Relaxed structures from a DFT study of Be on Al's site in GaAl7N8 (Cm)

They can include metastable forms and reference structures, such as a clean host or a free molecule. Learned potentials proposed many of the starting structures, and made any amorphous part.

A periodic cell (Al27BeGa4N32, charge -1), relaxed in r2SCAN:
64
Lattice="-5.0094 -6.2314 -5.3961 5.0094 -6.2314 5.3961 -5.0098 -6.2314 5.3975" pbc="T T T"
Al -4.969 -7.767 -2.678
N -4.385 -9.352 -1.835
Al -2.484 -9.307 -1.8
N -4.37 -6.231 -1.798
Be -2.537 -6.235 -1.797
Al -2.484 -3.153 -1.8
N -1.986 -6.231 -0.063
Al -5.004 -12.462 0.008
N -1.96 -12.462 0.005
Ga -0.003 -12.461 0.005
N -6.971 -9.355 0.006
Ga -5.015 -9.349 0.003
N -1.899 -9.35 0.008
Al -4.965 -6.23 -0.023
Ga -0.053 -6.23 -0.03
N -1.899 -3.11 0.007
Al -7.508 -10.925 0.945
N -4.398 -10.937 0.932
Al -2.5 -10.896 0.918
N 0.614 -10.873 0.92
N -4.397 -7.762 0.925
Al -2.5 -7.771 0.871
N 0.612 -7.812 0.917
Al -2.5 -4.691 0.87
N 0.612 -4.649 0.917
N 0.614 -1.587 0.92
N -6.93 -13.971 2.732
Al -5.047 -13.996 2.717
N -1.88 -14.024 2.708
N -6.928 -10.948 2.729
Al -5.047 -10.928 2.716
N -1.88 -10.899 2.708
Al 0.041 -10.925 2.719
Al -5.009 -7.791 2.7
N -1.902 -7.789 2.691
Al 0.001 -7.792 2.697
N -1.902 -4.671 2.69
Al 0.001 -4.668 2.696
N -4.42 -15.572 3.596
Al -2.511 -15.577 3.591
N -4.361 -12.462 3.56
Al -2.474 -12.462 3.602
N -4.421 -9.351 3.596
Al -2.512 -9.346 3.591
N 0.624 -9.34 3.562
N -4.389 -6.23 3.559
Al -2.489 -6.23 3.594
N 0.589 -6.23 3.596
Al 2.496 -6.23 3.596
Al -5.001 -15.578 5.403
N -1.884 -12.461 5.405
Al -5.001 -9.345 5.403
N -1.962 -9.336 5.402
Ga -0.006 -9.342 5.399
N -1.9 -6.23 5.395
Al -2.501 -14.014 6.301
Al -2.501 -10.908 6.301
N 0.612 -10.93 6.321
Al -2.498 -7.766 6.342
N 0.611 -7.755 6.329
Al 2.509 -7.795 6.314
N -1.903 -14.022 8.103
N -1.902 -10.9 8.103
Al 0 -10.9 8.096

A periodic cell (Al27BeGa4N32, charge +1), relaxed in r2SCAN:
64
Lattice="-5.0094 -6.2314 -5.3961 5.0094 -6.2314 5.3961 -5.0098 -6.2314 5.3975" pbc="T T T"
Ga -5.006 -6.232 -5.377
Al -4.896 -7.823 -2.634
Be -2.277 -6.231 -2.036
Al -7.505 -9.356 -1.831
N -4.368 -9.386 -1.814
Al -2.47 -9.313 -1.808
Al -2.47 -3.151 -1.808
N -4.199 -6.232 -1.539
N -2.679 -6.232 -0.427
Al -4.981 -12.464 0.006
N -6.972 -9.379 -0.024
Ga -5.03 -9.396 0.009
Al 0.011 -9.356 0.016
N -1.895 -9.336 -0.003
N -1.894 -3.128 -0.003
Al 0.011 -3.108 0.016
Al -2.65 -7.825 0.816
Al -2.65 -4.639 0.816
Al -7.496 -10.937 0.899
N -4.359 -10.947 0.939
Al -2.464 -10.907 0.912
N 0.627 -7.827 0.926
N 0.627 -4.637 0.926
N 0.628 -10.886 0.958
N -4.509 -7.812 0.978
N 0.628 -1.579 0.958
N -1.922 -7.77 2.599
N -1.922 -4.694 2.599
N -6.894 -13.982 2.676
Al -5.016 -14.026 2.696
N -1.809 -14.008 2.722
N -6.895 -10.945 2.676
Al -5.016 -10.901 2.696
N -1.809 -10.919 2.721
Al -0.013 -7.778 2.696
Al -0.013 -4.686 2.696
Al 0.113 -10.873 2.762
Al -5.026 -7.807 2.759
N -4.352 -12.463 3.536
N -4.402 -15.563 3.618
Al -2.434 -12.464 3.572
N -4.402 -9.364 3.618
Al -2.495 -9.339 3.565
N 0.641 -9.309 3.582
N -4.392 -6.232 3.576
Al -2.496 -6.232 3.56
N 0.583 -6.232 3.59
Al 2.487 -6.232 3.6
Ga -4.597 -12.464 5.381
N -1.944 -12.464 5.415
N -1.963 -9.316 5.371
Ga -0.021 -9.299 5.405
N -1.883 -6.232 5.358
N 3.069 -6.232 5.396
Al -0.036 -12.463 5.541
Al -2.45 -14.068 6.324
Al -2.45 -10.859 6.324
Al -2.486 -7.759 6.295
Al 2.546 -7.788 6.308
N 0.651 -7.749 6.335
N 0.501 -10.884 6.374
N -1.907 -14.029 8.12
N -1.908 -10.899 8.12
Al -0.017 -10.889 8.155

A periodic cell (Al27BeGa4N32, atomic moments summing to 0.7 μB), relaxed in r2SCAN:
64
Lattice="-5.0094 -6.2314 -5.3961 5.0094 -6.2314 5.3961 -5.0098 -6.2314 5.3975" pbc="T T T"
Al -4.965 -7.784 -2.693
N -4.39 -9.352 -1.837
Al -2.486 -9.312 -1.803
N -4.405 -6.227 -1.799
Be -2.46 -6.232 -1.815
Al -2.487 -3.142 -1.802
N -2.009 -6.226 -0.075
N -1.965 -12.459 0
N -6.979 -9.351 0.002
Ga -5.017 -9.347 -0.001
N -1.904 -9.349 0.002
Al -4.972 -6.227 -0.006
Ga -0.046 -6.228 -0.036
N -1.903 -3.106 0.002
Al -7.509 -10.925 0.929
N -4.406 -10.934 0.929
Al -2.501 -10.896 0.907
N 0.61 -10.871 0.912
N -4.404 -7.761 0.919
Al -2.504 -7.779 0.871
N 0.598 -7.804 0.908
Al -2.506 -4.674 0.872
N 0.597 -4.651 0.909
N 0.61 -1.584 0.913
N -6.948 -13.956 2.732
Al -5.043 -13.998 2.707
N -1.886 -14.015 2.705
N -6.947 -10.957 2.729
Al -5.044 -10.92 2.708
N -1.887 -10.903 2.705
Al 0.044 -10.903 2.701
Al -5.012 -7.786 2.697
N -1.907 -7.785 2.684
Al -0.003 -7.784 2.694
N -1.907 -4.668 2.684
Al -0.003 -4.671 2.696
N -4.427 -15.566 3.589
Al -2.511 -15.577 3.585
N -4.378 -12.459 3.555
Al -2.479 -12.459 3.597
N -4.428 -9.352 3.588
Al -2.512 -9.34 3.584
N 0.618 -9.335 3.558
N -4.392 -6.227 3.553
Al -2.492 -6.227 3.589
N 0.588 -6.228 3.591
Al 2.494 -6.228 3.589
Al -5.006 -15.575 5.395
N -1.893 -12.458 5.396
Al -5.005 -9.343 5.394
N -1.97 -9.335 5.396
Ga -0.008 -9.34 5.394
N -1.903 -6.229 5.39
Al 0.003 -6.227 5.394
Ga 5.004 -6.228 5.39
Al -2.504 -14.011 6.297
Al -2.505 -10.905 6.298
N 0.604 -10.926 6.316
Al -2.5 -7.763 6.327
N 0.603 -7.753 6.325
Al 2.508 -7.791 6.304
N -1.907 -14.021 8.096
N -1.908 -10.897 8.096
Al -0.003 -10.899 8.094

A periodic cell (Al27BeGa4N32, charge -1), relaxed in r2SCAN:
64
Lattice="-5.0094 -6.2314 -5.3961 5.0094 -6.2314 5.3961 -5.0098 -6.2314 5.3975" pbc="T T T"
Al -5.008 -7.796 -2.69
Al -7.52 -9.366 -1.767
N -4.385 -9.35 -1.827
Al -2.485 -9.343 -1.79
N -4.419 -6.236 -1.798
Al -2.509 -6.207 -1.843
Al -2.483 -3.137 -1.839
N -1.937 -12.463 0.005
Ga -9.981 -12.435 0.018
N -6.936 -12.414 0.033
Al -5.048 -12.439 0.021
N -7.004 -9.405 0.036
Ga -5.064 -9.373 0.017
N -1.881 -9.345 0.008
Al -5.006 -6.24 0
N -1.969 -6.23 -0.016
Ga -0.009 -6.232 -0.007
N -1.909 -3.118 -0.011
Be -7.537 -10.895 0.908
N -4.364 -10.937 0.926
Al -2.482 -10.901 0.91
N 0.678 -10.869 0.924
N -4.397 -7.766 0.921
Al -2.5 -7.793 0.904
N 0.612 -7.814 0.928
Al -2.503 -4.669 0.901
N 0.612 -4.639 0.922
N 0.613 -1.598 0.927
N -6.932 -10.906 2.641
N -6.906 -14.021 2.706
Al -5.006 -14.019 2.703
N -1.902 -14.035 2.71
Al -5.05 -10.906 2.675
N -1.876 -10.901 2.708
Al 0.043 -10.903 2.677
Al -5.005 -7.787 2.704
N -1.903 -7.783 2.708
Al -0.001 -7.783 2.707
N -1.899 -4.669 2.695
Al 0.001 -4.672 2.706
N -4.384 -12.454 3.55
N -4.418 -15.579 3.594
Al -2.484 -12.462 3.596
N -4.419 -9.354 3.592
Al -2.511 -9.348 3.591
N 0.624 -9.339 3.558
N -4.382 -6.23 3.552
Al -2.483 -6.213 3.635
N 0.591 -6.227 3.61
Al 2.499 -6.234 3.605
Al -4.964 -15.599 5.415
N -1.908 -12.472 5.405
Al -5.009 -9.344 5.393
N -1.968 -9.338 5.402
Ga -0.009 -9.339 5.393
Al -2.5 -14.056 6.303
Al -2.502 -10.909 6.305
N 0.609 -10.939 6.317
Al 2.513 -7.792 6.3
Al -2.499 -7.743 6.301
N 0.615 -7.747 6.318
N -1.897 -14.01 8.102
N -1.901 -10.908 8.104
Al 0.002 -10.906 8.101

A periodic cell (Al27BeGa4N32, charge +1), relaxed in r2SCAN:
64
Lattice="-5.0094 -6.2314 -5.3961 5.0094 -6.2314 5.3961 -5.0098 -6.2314 5.3975" pbc="T T T"
Al -5.021 -7.784 -2.693
Al -2.44 -9.357 -1.843
N -4.377 -9.345 -1.847
N -4.417 -6.218 -1.83
Al -2.508 -6.234 -1.816
Al -2.461 -3.147 -1.811
N -1.866 -12.452 0.027
Ga -4.605 -9.368 0.007
N -1.939 -9.346 0.008
N -1.974 -6.215 -0.006
Ga -0.028 -6.165 -0.022
N -1.888 -3.118 0.006
N -6.899 -12.47 0.053
N -7.699 -9.712 0.22
N -4.361 -10.957 0.941
Al -2.447 -10.931 0.932
N -4.389 -7.755 0.917
Al -2.453 -7.751 0.938
N 0.496 -7.736 0.938
Al -2.513 -4.663 0.907
N 0.611 -4.613 0.93
N 0.617 -1.547 0.924
Be -7.32 -11.117 1.028
N -6.911 -14.019 2.698
Al -5.016 -13.984 2.664
N -6.902 -10.946 2.686
Al -5.026 -10.906 2.712
N -1.807 -10.917 2.69
Al 0.119 -10.839 2.7
Al -5.01 -7.796 2.701
N -1.907 -7.787 2.736
Al -0.018 -7.76 2.734
N -1.91 -4.676 2.72
Al -0.01 -4.676 2.703
N -1.913 -14.099 2.774
N -4.527 -15.563 3.527
N -4.368 -6.224 3.52
Al -2.659 -15.67 3.615
Al -2.472 -12.49 3.605
N -4.367 -12.449 3.551
Al -2.491 -9.36 3.597
N -4.402 -9.35 3.589
N 0.654 -9.304 3.567
Al -2.474 -6.225 3.648
N 0.603 -6.212 3.618
Al 2.51 -6.247 3.612
Al -5.038 -15.456 5.333
Ga -4.902 -6.19 5.345
N -1.925 -12.567 5.42
Al -0.011 -12.469 5.377
N -1.954 -9.38 5.403
Al -4.994 -9.326 5.396
Ga 0.003 -9.338 5.397
Al -0.009 -6.239 5.404
N -4.135 -16.874 6.185
Al -2.512 -10.95 6.3
N 0.6 -10.946 6.295
Al -2.491 -7.792 6.304
Al 2.538 -7.809 6.323
N 0.646 -7.747 6.305
Al -2.65 -14.08 6.379
N -1.897 -14.036 8.102
N -1.914 -10.94 8.092
Al -0.03 -10.919 8.058

A periodic cell (Al27BeGa4N32, atomic moments summing to 0.7 μB), relaxed in r2SCAN:
64
Lattice="-5.0094 -6.2314 -5.3961 5.0094 -6.2314 5.3961 -5.0098 -6.2314 5.3975" pbc="T T T"
Al -5.006 -7.794 -2.69
Al -7.517 -9.368 -1.78
N -4.395 -9.35 -1.822
Al -2.484 -9.344 -1.792
N -4.419 -6.236 -1.8
Al -2.507 -6.217 -1.834
Al -2.482 -3.13 -1.827
Ga -9.978 -12.451 0.01
N -1.944 -12.455 0.011
N -6.942 -12.409 0.037
Al -5.041 -12.447 0.013
N -7.018 -9.409 0.04
Ga -5.052 -9.369 0.013
N -1.885 -9.35 0.011
Al -5.002 -6.233 0
N -1.962 -6.23 -0.012
Ga -0.004 -6.228 -0.004
N -1.902 -3.118 -0.006
Be -7.48 -10.914 0.898
N -4.39 -10.935 0.921
Al -2.495 -10.894 0.91
N 0.643 -10.869 0.921
N -4.408 -7.77 0.918
Al -2.499 -7.792 0.902
N 0.61 -7.81 0.926
Al -2.502 -4.67 0.902
N 0.615 -4.643 0.922
N 0.608 -1.592 0.924
N -6.947 -10.908 2.641
N -6.908 -14.022 2.706
Al -5.004 -14.019 2.701
N -1.904 -14.033 2.711
Al -5.042 -10.907 2.681
N -1.883 -10.9 2.698
Al 0.044 -10.901 2.698
Al -5.003 -7.786 2.705
N -1.906 -7.784 2.706
Al 0.003 -7.785 2.706
N -1.896 -4.671 2.696
Al 0.005 -4.673 2.701
N -4.417 -15.578 3.593
N -4.392 -12.454 3.553
Al -2.484 -12.461 3.597
N -4.424 -9.355 3.591
Al -2.507 -9.347 3.593
N 0.623 -9.339 3.561
N -4.385 -6.229 3.561
Al -2.48 -6.212 3.629
N 0.589 -6.228 3.608
Al 2.503 -6.232 3.598
Al -4.966 -15.578 5.403
N -1.904 -12.473 5.402
Al -5.002 -9.35 5.397
N -1.961 -9.337 5.399
Ga -0.003 -9.343 5.394
Al -2.5 -14.042 6.311
Al -2.499 -10.909 6.304
N 0.61 -10.935 6.316
Al -2.497 -7.751 6.304
Al 2.513 -7.799 6.302
N 0.61 -7.749 6.314
N -1.896 -14.012 8.105
N -1.902 -10.906 8.104
Al 0.005 -10.906 8.097

A periodic cell (Al27BeGa4N32, charge -1), relaxed in r2SCAN:
64
Lattice="-5.0094 -6.2314 -5.3961 5.0094 -6.2314 5.3961 -5.0098 -6.2314 5.3975" pbc="T T T"
Al -5.001 -7.749 -2.694
N -4.387 -9.338 -1.846
Al -2.488 -9.34 -1.797
N -4.443 -6.181 -1.83
Al -2.557 -6.208 -1.82
N -6.915 -12.455 0.01
Al -5.002 -12.463 0.005
Ga 0.003 -12.433 0.04
N -6.972 -9.353 0.006
Al 0.008 -9.369 0.04
Ga -5.012 -9.349 0.001
N -1.903 -9.342 0.003
N -1.965 -6.228 -0.012
N -1.907 -3.119 -0.01
Al -7.551 -10.908 0.935
N -4.373 -10.939 0.918
Al -2.46 -10.902 0.936
Al -2.503 -7.789 0.903
N 0.617 -7.816 0.919
N -4.4 -7.745 0.918
Al -2.502 -4.669 0.903
N 0.613 -4.64 0.917
N 0.617 -1.596 0.919
N 0.589 -10.868 0.997
N -6.908 -14.009 2.705
Al -5.003 -14.021 2.704
N -1.898 -14.031 2.698
N -6.879 -10.911 2.701
Al -4.988 -10.907 2.698
N -1.844 -10.898 2.701
Be -0.017 -10.893 2.7
Al -5.005 -7.787 2.706
N -1.9 -7.786 2.699
Al 0.005 -7.833 2.702
N -1.898 -4.669 2.703
Al 0.005 -4.673 2.699
N -4.36 -12.465 3.549
N 0.598 -9.412 3.512
N -4.42 -15.582 3.612
Al -2.513 -15.576 3.597
Al -2.443 -12.437 3.578
Al -2.476 -9.371 3.576
Al 2.482 -9.372 3.578
N -4.398 -9.345 3.592
N -4.387 -6.229 3.57
Al -2.489 -6.232 3.601
N 0.588 -6.243 3.593
Al 2.496 -6.238 3.596
Ga 0.003 -9.368 5.346
Ga -5.014 -12.466 5.381
N -1.902 -12.462 5.401
Al 0.01 -12.445 5.359
Al -5.004 -9.343 5.387
N -1.959 -9.347 5.396
N 3.049 -6.235 5.395
Al -2.499 -14.014 6.301
Al -2.499 -10.908 6.299
N 0.615 -10.939 6.326
Al -2.498 -7.787 6.302
N 0.61 -7.769 6.312
Al 2.507 -7.797 6.298
N -1.901 -14.025 8.101
N -1.903 -10.909 8.101
Al 0.002 -10.907 8.103

A periodic cell (Al27BeGa4N32, charge +1), relaxed in r2SCAN:
64
Lattice="-5.0094 -6.2314 -5.3961 5.0094 -6.2314 5.3961 -5.0098 -6.2314 5.3975" pbc="T T T"
Al -5.024 -7.796 -2.665
Al -2.442 -3.173 -1.897
Al -7.521 -9.366 -1.783
N -4.385 -9.366 -1.833
Al -2.492 -9.358 -1.784
N -4.458 -6.229 -1.813
Al -2.555 -6.225 -1.813
Ga -0.083 -0.179 -0.059
Al -5.031 -12.455 0.002
N -1.958 -12.466 0.009
N -6.964 -12.425 0.037
Ga -5.005 -9.353 0.004
N -6.959 -9.338 0.014
N -1.892 -9.349 0.022
Al -5.009 -6.243 -0.022
N -1.978 -6.227 -0.012
N -1.958 -3.118 -0.047
Al -0.021 -3.134 -0.023
Al -0.002 -9.247 0.076
N -4.371 -10.948 0.906
Al -2.474 -10.897 0.943
N -4.393 -7.755 0.925
Al -2.507 -7.785 0.903
N 0.624 -7.692 0.856
Al -2.502 -4.679 0.9
N 0.596 -4.618 0.918
N 0.603 -1.603 0.937
Al -7.465 -10.849 1.006
N 0.702 -10.434 1.448
Al -0.011 -7.802 2.586
N -1.914 -14.058 2.694
N -6.916 -14.031 2.711
Al -5.019 -14.03 2.743
N -6.801 -10.958 2.731
Al -4.941 -10.93 2.695
N -1.876 -10.938 2.719
Al -5.001 -7.809 2.689
N -1.895 -7.797 2.705
N -1.905 -4.681 2.7
Al -0.004 -4.686 2.703
Be -0.16 -11.089 2.801
N 0.711 -9.569 2.927
N -4.354 -12.483 3.54
Al -2.467 -12.477 3.595
Al -2.483 -9.379 3.566
N -4.395 -9.348 3.596
N 0.574 -6.294 3.595
N -4.382 -6.229 3.594
Al -2.474 -6.233 3.608
Al 2.478 -6.249 3.581
N -4.426 -15.608 3.657
Ga -5.039 -12.406 5.342
N -1.895 -12.45 5.402
N -1.96 -9.34 5.388
Ga -0.084 -9.394 5.57
Al -2.501 -13.989 6.288
N 0.609 -10.955 6.339
Al -2.526 -10.924 6.302
Al -2.511 -7.769 6.323
N 0.591 -7.779 6.3
Al 2.488 -7.817 6.309
N -1.889 -14.018 8.092
N -1.914 -10.922 8.102
Al -0.02 -10.912 8.139

A periodic cell (Al27BeGa4N32, atomic moments summing to 0.7 μB), relaxed in r2SCAN:
64
Lattice="-5.0094 -6.2314 -5.3961 5.0094 -6.2314 5.3961 -5.0098 -6.2314 5.3975" pbc="T T T"
Al -4.999 -7.757 -2.698
N -4.385 -9.334 -1.838
Al -2.484 -9.339 -1.799
N -4.451 -6.174 -1.831
Al -2.542 -6.207 -1.82
Al -2.516 -3.131 -1.813
Al -4.996 -12.461 0.002
N -6.913 -12.45 0.01
Ga 0.008 -12.439 0.032
N -6.974 -9.351 0.007
Al 0.013 -9.354 0.031
Ga -5.008 -9.343 0
N -1.899 -9.335 0.002
N -1.964 -6.223 -0.014
N -1.905 -3.114 -0.01
Al -7.541 -10.906 0.927
N -4.378 -10.93 0.923
Al -2.457 -10.896 0.905
Al -2.502 -7.784 0.901
N 0.616 -7.807 0.916
N -4.402 -7.746 0.916
Al -2.499 -4.664 0.905
N 0.612 -4.639 0.916
N 0.617 -1.588 0.918
N 0.577 -10.868 0.994
N -6.91 -14.003 2.706
Al -4.998 -14.018 2.703
N -1.898 -14.028 2.698
N -6.891 -10.904 2.7
Al -4.99 -10.901 2.699
N -1.891 -10.896 2.701
Be 0.073 -10.891 2.697
Al -5 -7.778 2.705
N -1.899 -7.78 2.697
Al 0.008 -7.815 2.696
N -1.894 -4.665 2.701
Al 0.008 -4.667 2.701
N 0.585 -9.407 3.517
N -4.418 -15.577 3.609
Al -2.51 -15.577 3.594
N -4.366 -12.454 3.552
Al -2.44 -12.457 3.595
N -4.4 -9.345 3.59
Al -2.472 -9.342 3.591
N -4.386 -6.224 3.573
Al -2.485 -6.223 3.599
N 0.593 -6.237 3.593
Al 2.501 -6.231 3.594
Ga -5.008 -12.459 5.386
N -1.898 -12.459 5.407
Al 0.014 -12.437 5.372
Ga 0.006 -9.362 5.36
Al -4.997 -9.341 5.392
N -1.955 -9.342 5.402
N 3.055 -6.233 5.395
Al -2.497 -14.01 6.303
Al -2.498 -10.905 6.304
N 0.616 -10.928 6.324
Al -2.495 -7.78 6.302
N 0.61 -7.765 6.311
Al 2.51 -7.794 6.298
N -1.904 -14.023 8.103
N -1.9 -10.905 8.102
Al 0.005 -10.902 8.102

A periodic cell (Al55BeGa8N64, charge -1), relaxed in r2SCAN:
128
Lattice="-10.0192 -6.2314 0.0014 10.0192 -6.2314 -0.0014 -0.0004 -6.2314 10.7936" pbc="T T T"
Ga 0.002 -12.432 0.041
Ga -5.005 -9.351 0.006
Al 0.005 -9.37 0.04
N 3.049 -9.353 0.004
Ga 5 -9.351 0.006
N -1.906 -9.342 0.001
N -6.918 -6.226 0.009
Al -5.013 -6.229 0.008
Ga 0 -6.237 0.004
N 3.112 -6.232 0.003
Al 5.024 -6.228 0.006
N -1.9 -3.118 0.003
Al 0.008 -3.111 0.005
N 3.056 -3.116 -0.001
Al -2.461 -10.902 0.937
Al 2.462 -10.908 0.937
Al -7.516 -7.783 0.912
N -4.397 -7.754 0.926
Al -2.499 -7.795 0.911
N 0.617 -7.817 0.922
Al 2.506 -7.79 0.911
N 5.624 -7.76 0.925
Al 7.522 -7.79 0.909
N -4.389 -4.707 0.924
Al -2.498 -4.67 0.909
Al 2.512 -4.677 0.91
N 5.638 -4.705 0.923
N 0.618 -4.641 0.925
N 0.615 -1.594 0.92
N 0.588 -10.87 0.986
Al 0.007 -13.979 2.703
Al -4.99 -10.907 2.703
N -1.857 -10.9 2.702
Be -0.018 -10.894 2.7
N 3.133 -10.91 2.702
N -6.908 -7.779 2.705
Al -5.006 -7.787 2.708
N -1.898 -7.789 2.7
Al 0.005 -7.837 2.704
N 3.111 -7.794 2.705
Al 5.014 -7.788 2.707
N 8.122 -7.798 2.698
Al -5.005 -4.676 2.705
N -1.89 -4.67 2.701
Al 0.009 -4.672 2.705
N 3.118 -4.679 2.704
N 0.6 -9.403 3.53
Al -2.446 -12.439 3.582
N 0.57 -12.422 3.575
Al 2.45 -12.44 3.582
Al -2.475 -9.372 3.58
Al 2.478 -9.373 3.585
Al -7.496 -9.34 3.596
N -4.406 -9.347 3.598
N 5.609 -9.347 3.599
Al 7.512 -9.343 3.59
N -4.375 -6.232 3.562
Al -2.48 -6.235 3.595
N 0.592 -6.243 3.595
Al 2.496 -6.239 3.592
N 5.649 -6.232 3.56
N 0.627 -3.107 3.557
Ga 0 -15.57 5.392
N -1.906 -12.463 5.405
N 3.05 -12.461 5.39
Ga 5.001 -12.462 5.389
Al 0.007 -12.442 5.36
Ga 0.002 -9.365 5.352
N -6.91 -9.346 5.401
Al -4.998 -9.346 5.394
N -1.96 -9.347 5.4
N 3.103 -9.349 5.394
Al 5.008 -9.347 5.393
N 8.064 -9.347 5.394
N -1.901 -6.231 5.401
Al 0.007 -6.236 5.397
N 3.053 -6.232 5.395
Ga 5.013 -6.231 5.388
Al -2.498 -14.013 6.301
N 0.612 -13.979 6.317
Al 2.504 -14.018 6.299
Al -7.51 -10.901 6.304
N -4.396 -10.872 6.323
Al -2.497 -10.908 6.301
N 0.612 -10.936 6.326
Al 2.5 -10.902 6.3
N 5.623 -10.872 6.318
Al 7.519 -10.908 6.3
N -4.395 -7.819 6.322
Al -2.497 -7.79 6.302
N 0.611 -7.763 6.317
Al 2.503 -7.797 6.3
N 5.623 -7.822 6.32
N 0.615 -4.704 6.32
Al 0.003 -17.139 8.105
N -1.898 -14.016 8.1
Al 0.004 -14.021 8.098
N 3.111 -14.027 8.099
N -6.909 -10.901 8.101
Al -5.009 -10.903 8.099
N -1.899 -10.909 8.102
Al 0.003 -10.907 8.095
N 3.113 -10.902 8.098
Al 5.013 -10.903 8.097
N 8.12 -10.909 8.096
Al -5.006 -7.79 8.1
N -1.898 -7.787 8.1
Al 0.004 -7.785 8.098
N 3.11 -7.792 8.099
Al 5.011 -7.792 8.098
Al -2.483 -15.579 9
N 0.588 -15.58 9.005
Al 2.491 -15.581 8.998
Al -7.506 -12.461 9.003
N -4.42 -12.462 8.997
Al -2.513 -12.463 8.993
N 0.626 -12.464 8.959
Al 2.522 -12.464 8.995
N 5.603 -12.462 8.994
Al 7.512 -12.463 8.995
N -4.387 -9.348 8.961
Al -2.488 -9.347 8.997
N 0.592 -9.346 8.995
Al 2.496 -9.347 8.991
N 5.636 -9.347 8.957
N 0.621 -6.23 8.967
N -1.956 -12.462 10.792
N 8.059 -12.467 10.789

A periodic cell (Al27BeGa4N32, charge -1), relaxed in HSE06:
64
Lattice="-5.0094 -6.2314 -5.3961 5.0094 -6.2314 5.3961 -5.0098 -6.2314 5.3975" pbc="T T T"
Al -5.002 -7.75 -2.694
N -4.39 -9.34 -1.84
Al -2.489 -9.341 -1.797
N -4.439 -6.186 -1.827
Al -2.554 -6.208 -1.82
N -6.914 -12.456 0.009
Al -5.002 -12.462 0.005
Ga 0.003 -12.435 0.04
N -6.967 -9.353 0.006
Al 0.008 -9.369 0.04
Ga -5.011 -9.35 0.002
N -1.904 -9.341 0.001
N -1.957 -6.228 -0.011
N -1.906 -3.119 -0.007
Al -7.55 -10.908 0.934
N -4.376 -10.935 0.917
Al -2.461 -10.901 0.933
N -4.4 -7.75 0.916
Al -2.502 -7.788 0.902
N 0.616 -7.813 0.916
Al -2.502 -4.67 0.902
N 0.611 -4.644 0.916
N 0.616 -1.592 0.917
N 0.589 -10.873 0.986
N -6.91 -14.011 2.704
Al -5.004 -14.02 2.703
N -1.901 -14.031 2.698
N -6.881 -10.909 2.702
Al -4.99 -10.907 2.698
N -1.849 -10.899 2.7
Be -0.014 -10.891 2.697
Al -5.004 -7.788 2.705
N -1.901 -7.786 2.698
Al 0.005 -7.831 2.699
N -1.901 -4.67 2.703
Al 0.003 -4.673 2.699
N 0.599 -9.404 3.522
N -4.421 -15.582 3.61
Al -2.514 -15.576 3.598
N -4.364 -12.464 3.555
Al -2.443 -12.438 3.579
Al -2.474 -9.37 3.577
Al 2.484 -9.371 3.58
N -4.399 -9.347 3.593
N -4.391 -6.228 3.573
Al -2.49 -6.234 3.602
N 0.589 -6.241 3.593
Al 2.497 -6.238 3.597
Ga -5.012 -12.467 5.383
N -1.902 -12.462 5.402
Al 0.011 -12.444 5.361
Ga 0.003 -9.367 5.35
Al -5.002 -9.343 5.39
N -1.954 -9.347 5.398
N 3.054 -6.236 5.395
Al -2.499 -14.015 6.3
Al -2.499 -10.908 6.298
N 0.614 -10.934 6.323
Al -2.498 -7.787 6.3
N 0.609 -7.77 6.31
Al 2.508 -7.796 6.298
N -1.902 -14.024 8.1
N -1.905 -10.909 8.101
Al 0.001 -10.907 8.101

A periodic cell (Al27BeGa4N32, net moment 1 μB), relaxed in HSE06:
64
Lattice="-5.0094 -6.2314 -5.3961 5.0094 -6.2314 5.3961 -5.0098 -6.2314 5.3975" pbc="T T T"
Al -5.031 -7.845 -2.736
N -4.382 -9.359 -1.831
Al -2.479 -9.347 -1.799
Al -2.439 -6.233 -1.806
N -4.337 -6.431 -1.687
N -6.923 -12.452 0.014
Al -5.007 -12.462 0.006
Ga -0.008 -12.434 0.039
N -6.968 -9.352 0.009
Ga -5.015 -9.355 0.008
N -1.901 -9.34 0.002
Al 0.007 -9.344 0.009
N -1.933 -6.231 0.003
N -1.912 -3.122 -0.014
Al -7.549 -10.905 0.933
N -4.379 -10.937 0.92
Al -2.476 -10.903 0.912
N -4.396 -7.767 0.938
Al -2.496 -7.789 0.909
N 0.616 -7.812 0.917
Al -2.497 -4.671 0.905
N 0.611 -4.638 0.919
N 0.614 -1.591 0.91
N 0.576 -10.853 0.993
Be -0.142 -10.572 2.506
N -6.884 -14.025 2.697
Al -4.981 -14.024 2.69
N -1.903 -14.029 2.69
N -6.89 -10.915 2.704
Al -4.99 -10.905 2.695
N -1.821 -10.885 2.69
Al -5.007 -7.79 2.726
N -1.899 -7.784 2.704
Al 0.003 -7.795 2.698
N -1.897 -4.668 2.703
Al 0.002 -4.686 2.699
N -4.356 -12.46 3.548
N 0.586 -9.402 3.504
N -4.411 -15.58 3.604
Al -2.51 -15.581 3.6
Al -2.442 -12.438 3.577
N -4.399 -9.353 3.593
Al -2.487 -9.355 3.589
Al 2.484 -9.37 3.577
N -4.392 -6.225 3.582
Al -2.492 -6.228 3.605
N 0.594 -6.239 3.599
Al 2.501 -6.237 3.595
Ga -0.008 -9.37 5.349
Ga -4.99 -12.461 5.387
N -1.904 -12.457 5.402
Al -5.007 -9.348 5.383
N -1.956 -9.347 5.397
N 3.053 -6.235 5.395
Al -0.017 -12.459 5.463
Al -2.501 -14.018 6.304
Al -2.505 -10.9 6.305
N 0.616 -10.931 6.324
Al -2.496 -7.787 6.301
N 0.608 -7.776 6.294
Al 2.5 -7.798 6.285
N -1.903 -14.027 8.102
N -1.898 -10.911 8.1
Al 0.005 -10.904 8.108
